Relaxed surfaces of CaSc2Se4 (P2/m)

Miller indices refer to the conventional cell with roughly a = 6.7 Å, b = 3.9 Å, c = 7.2 Å, beta = 107.3°. A slab's termination, or an adsorbate's site, needn't be the most stable one. Unless it was free, the lattice is the bulk crystal's, which may come from another functional.

A (111) slab (4 Ca, 8 Sc and 16 Se atoms), relaxed in r2SCAN:
28
Lattice="7.7429 0 0 0.1648 8.1289 0 0 0 23.7299" pbc="T T F"
Se 3.97 7.644 7.079
Se 0.171 7.841 7.539
Ca 2.109 1.815 7.602
Se 0.126 4.126 7.649
Se 4.004 4.069 7.756
Sc 5.909 6.054 7.784
Sc 2.077 5.981 7.863
Ca 7.727 0.026 10.401
Sc 7.814 4.041 10.427
Sc 3.946 4.05 10.421
Se 5.878 6.008 10.403
Se 2.007 2.144 10.515
Se 2.041 5.941 10.469
Se 5.846 2.204 10.582
Se 7.804 4.06 13.148
Se 3.9 4.12 13.215
Se 0.029 0.255 13.327
Se 3.866 0.323 13.261
Sc 1.961 2.213 13.309
Sc 5.836 2.222 13.303
Ca 5.923 6.237 13.329
Sc 7.741 0.209 15.946
Sc 3.83 0.283 15.867
Se 1.903 2.194 15.973
Se 5.781 2.138 16.081
Ca 3.798 4.448 16.128
Se 5.9 6.552 16.191
Se 2.102 6.748 16.651

A (001) slab (4 Ca, 8 Sc and 16 Se atoms), relaxed in r2SCAN:
28
Lattice="6.6678 0 0 0 7.8723 0 0 0 28.5944" pbc="T T F"
Ca 0.028 0 7.949
Se 4.426 0 9.359
Se 1.207 1.978 9.358
Se 4.48 3.936 9.381
Se 1.207 5.895 9.358
Sc 5.597 2.031 10.886
Sc 2.317 3.936 10.865
Sc 5.597 5.841 10.886
Sc 2.216 0 10.962
Se 0.018 0 12.39
Se 0.079 3.936 12.387
Se 3.366 1.968 12.46
Se 3.366 5.904 12.46
Ca 4.524 0 14.299
Ca 4.547 3.936 14.296
Se 5.705 1.968 16.135
Se 5.705 5.904 16.135
Se 2.324 0 16.208
Se 2.385 3.936 16.204
Sc 0.188 3.936 17.632
Sc 0.086 0 17.73
Sc 3.474 1.905 17.708
Sc 3.474 5.967 17.708
Se 4.591 0 19.214
Se 1.196 1.958 19.237
Se 4.646 3.936 19.236
Se 1.196 5.914 19.237
Ca 2.375 3.936 20.645

A (110) slab (8 Ca, 16 Sc and 32 Se atoms), relaxed in r2SCAN:
56
Lattice="7.7429 0 0 -3.6723 13.7465 0 0 0 28.4087" pbc="T T F"
Se 4.039 10.797 7.402
Ca 3.925 13.737 7.765
Se 5.913 2.246 8.015
Se 0.182 9.153 8.239
Se 1.977 1.883 8.365
Sc 2.09 10.627 9.197
Sc -1.7 10.676 9.239
Sc 3.997 3.439 9.313
Sc 0.075 3.486 9.397
Se 2.06 5.233 9.924
Se 5.887 5.256 10.047
Se 0.254 12.354 9.965
Se 4.04 12.45 10.311
Ca 0.106 7.391 10.539
Ca 2.034 0.544 10.937
Se 2.196 9.401 11.562
Se -1.727 9.477 11.593
Se 4.048 2.468 11.746
Se 0.114 2.513 11.813
Sc 2.091 4.254 12.532
Sc 5.971 4.265 12.534
Sc 0.271 11.13 12.532
Sc 4.131 11.139 12.536
Se 0.165 5.969 13.326
Se 4.054 5.891 13.399
Se -1.642 12.82 13.442
Se 2.203 12.781 13.465
Ca 2.154 7.949 14.085
Ca 4.013 1.062 14.324
Se 0.293 9.977 14.944
Se 2.114 3.121 15.01
Se 4.138 9.938 14.967
Se 6.003 3.042 15.083
Sc 0.197 4.746 15.875
Sc 4.077 4.757 15.877
Sc -1.636 11.619 15.873
Sc 2.224 11.628 15.877
Se -1.689 6.498 16.596
Se 2.12 6.544 16.663
Se -3.521 13.281 16.815
Se 0.299 13.357 16.847
Ca 4.133 8.468 17.472
Ca 6.062 1.621 17.87
Se -1.545 10.308 18.098
Se 0.281 3.756 18.362
Se 2.241 10.404 18.443
Se 4.107 3.778 18.485
Sc 6.092 5.526 19.012
Sc 2.171 5.573 19.096
Sc 0.405 12.131 19.212
Sc 4.195 12.082 19.169
Se 4.19 7.129 20.044
Se 2.314 13.605 20.17
Se 0.255 6.765 20.393
Ca -1.43 9.02 20.644
Se -1.543 11.961 21.006
